Relaxed surfaces of GaIn3N4 (I-42m)

Miller indices refer to the conventional cell with roughly a = 4.9 Å, c = 9.7 Å. A slab's termination, or an adsorbate's site, needn't be the most stable one. Unless it was free, the lattice is the bulk crystal's, which may come from another functional.

A (110) slab (3 Ga, 9 In and 12 N atoms), relaxed in r2SCAN+rVV10 with the first 8 atoms held:
24
Lattice="5.9378 0 0 -1.9525 5.6076 0 0 0 23.0638" pbc="T T F"
In 0 0 10.61
N 0.143 2.161 10.61
Ga 1.993 2.804 10.61
N 1.991 4.762 10.61
N 2.918 2.146 12.205
In 2.969 0 12.33
In -0.976 2.804 12.33
N -1.027 4.95 12.454
N 0.017 1.947 7.119
N 2.153 4.951 7.119
In 1.833 2.917 7.32
Ga 5.755 0.13 7.436
In 2.973 0.008 8.838
In 4.955 2.797 8.838
N -1 4.931 8.757
N 2.935 2.134 9.013
N 0.006 1.953 14.081
In 1.98 2.813 14.073
N 2.143 4.96 14.081
Ga -1.947 5.604 14.088
In 2.818 0.126 15.626
In 4.792 2.905 15.626
N -1.036 4.956 15.67
N 2.903 2.157 15.919

A (102) slab (6 Ga, 18 In and 24 N atoms), relaxed in r2SCAN+rVV10:
48
Lattice="4.8645 0 0 0 13.7243 0 0 0 23.1473" pbc="T T F"
N 1.242 3.447 7.139
N 1.318 7.013 7.238
N 1.375 10.18 7.289
N 1.081 13.702 7.336
In 2.257 1.674 7.444
In 2.276 5.203 7.417
In 2.268 12.02 7.449
Ga 2.235 8.579 7.591
In 0.035 3.428 8.938
N 3.619 8.586 8.918
In 0.011 10.311 8.942
N 3.781 1.597 8.976
In 0.019 6.857 8.955
N 3.761 12.132 8.987
Ga 0.026 13.716 8.969
N 3.617 5.132 9.1
N 1.165 0.005 10.599
In 2.475 1.711 10.723
N 1.334 3.535 10.691
Ga 2.468 5.133 10.724
N 1.347 6.738 10.703
In 2.463 11.994 10.745
In 2.462 8.578 10.764
N 1.146 10.277 10.819
N 3.578 5.136 12.328
In 0.031 3.42 12.402
In 0.029 6.836 12.384
N 3.779 8.676 12.444
Ga 0.036 10.281 12.424
In 0.043 13.702 12.425
N 3.598 1.685 12.548
N 3.767 11.878 12.457
N 1.185 10.281 14.047
N 1.348 0.092 14.171
Ga 2.458 1.697 14.178
N 1.329 3.282 14.16
In 2.443 5.103 14.206
N 1.186 6.828 14.229
In 2.451 8.556 14.193
In 2.467 11.986 14.209
Ga 4.668 6.835 15.557
In 4.689 0.015 15.704
In 4.7 3.394 15.698
In 4.708 10.211 15.731
N 3.514 1.712 15.812
N 3.808 5.234 15.858
N 3.75 8.401 15.909
N 3.674 11.967 16.008

A (111) slab (7 Ga, 21 In and 28 N atoms), relaxed in r2SCAN+rVV10 with the first 20 atoms held:
56
Lattice="6.8795 0 0 -3.4397 10.2729 0 0 0 25.2541" pbc="T T F"
Ga 0 9.121 10.791
In 3.44 9.121 10.791
N 3.44 5.096 11.054
N 0 5.013 11.289
In -1.72 6.265 11.602
In 1.72 6.265 11.602
N 1.595 2.339 12.032
N 5.284 2.339 12.032
Ga 0 3.409 12.412
In 3.44 3.409 12.412
N 0 9.657 12.675
N 3.44 9.574 12.91
In 1.72 0.553 13.222
In 5.16 0.553 13.222
N -1.844 6.899 13.652
N 1.844 6.899 13.652
In 0 7.969 14.033
Ga 3.44 7.969 14.033
N 0 3.945 14.296
N 3.44 3.861 14.53
N -1.846 9.342 7.189
N 1.846 9.342 7.189
In 0 10.079 7.671
Ga 3.44 10.045 7.778
N 0 6.379 8.02
In -1.739 7.451 8.242
In 1.739 7.451 8.242
N 3.44 6.276 8.275
N 1.847 3.562 8.887
N 5.033 3.562 8.887
In 0 4.558 9.033
Ga 3.44 4.575 9.097
N 0 0.598 9.508
N 3.44 0.483 9.741
In 1.738 1.766 9.916
In 5.141 1.766 9.916
N -1.6 8.076 10.446
N 1.6 8.076 10.446
In 1.743 5.118 14.82
In 5.136 5.118 14.82
N 1.852 1.169 15.341
N 5.028 1.169 15.341
In 0 2.258 15.638
Ga 3.44 2.265 15.687
N 3.44 8.483 15.948
N 0 8.429 16.298
In -1.741 9.638 16.393
In 1.741 9.638 16.393
N -1.651 5.77 16.99
N 1.651 5.77 16.99
Ga 0 6.651 16.984
N 3.44 2.718 17.578
In 3.44 7.006 17.656
N 0 2.671 17.771
In 1.717 3.798 17.861
In 5.162 3.798 17.861

A (112) slab (4 Ga, 12 In and 16 N atoms), relaxed in r2SCAN+rVV10 with the first 16 atoms held:
32
Lattice="5.9378 0 0 0 6.8795 0 0 0 23.5969" pbc="T T F"
N 1.994 3.44 9.974
N 1.85 0 10.177
N 5.012 1.595 10.162
N 5.012 5.284 10.162
Ga 0 0 10.819
In 2.969 1.72 10.819
In 0 3.44 10.819
In 2.969 5.16 10.819
N 0.001 0 12.778
N 3.02 1.844 12.965
N 5.795 3.44 12.981
N 3.02 5.035 12.965
In 3.945 0 13.623
In 0.976 1.72 13.623
Ga 3.945 3.44 13.623
In 0.976 5.16 13.623
N 3.993 0 7.4
N 1.079 1.846 7.528
N 1.079 5.033 7.528
N 3.832 3.44 7.618
In 1.981 0 7.902
In 4.977 1.738 7.914
In 4.977 5.141 7.914
Ga 1.988 3.44 7.969
N 3.916 3.44 15.565
N 3.812 0 15.918
N 1.01 1.621 15.878
N 1.01 5.259 15.878
Ga 1.928 0 16.103
In 4.891 1.783 16.481
In 4.891 5.096 16.481
In 2.031 3.44 16.731
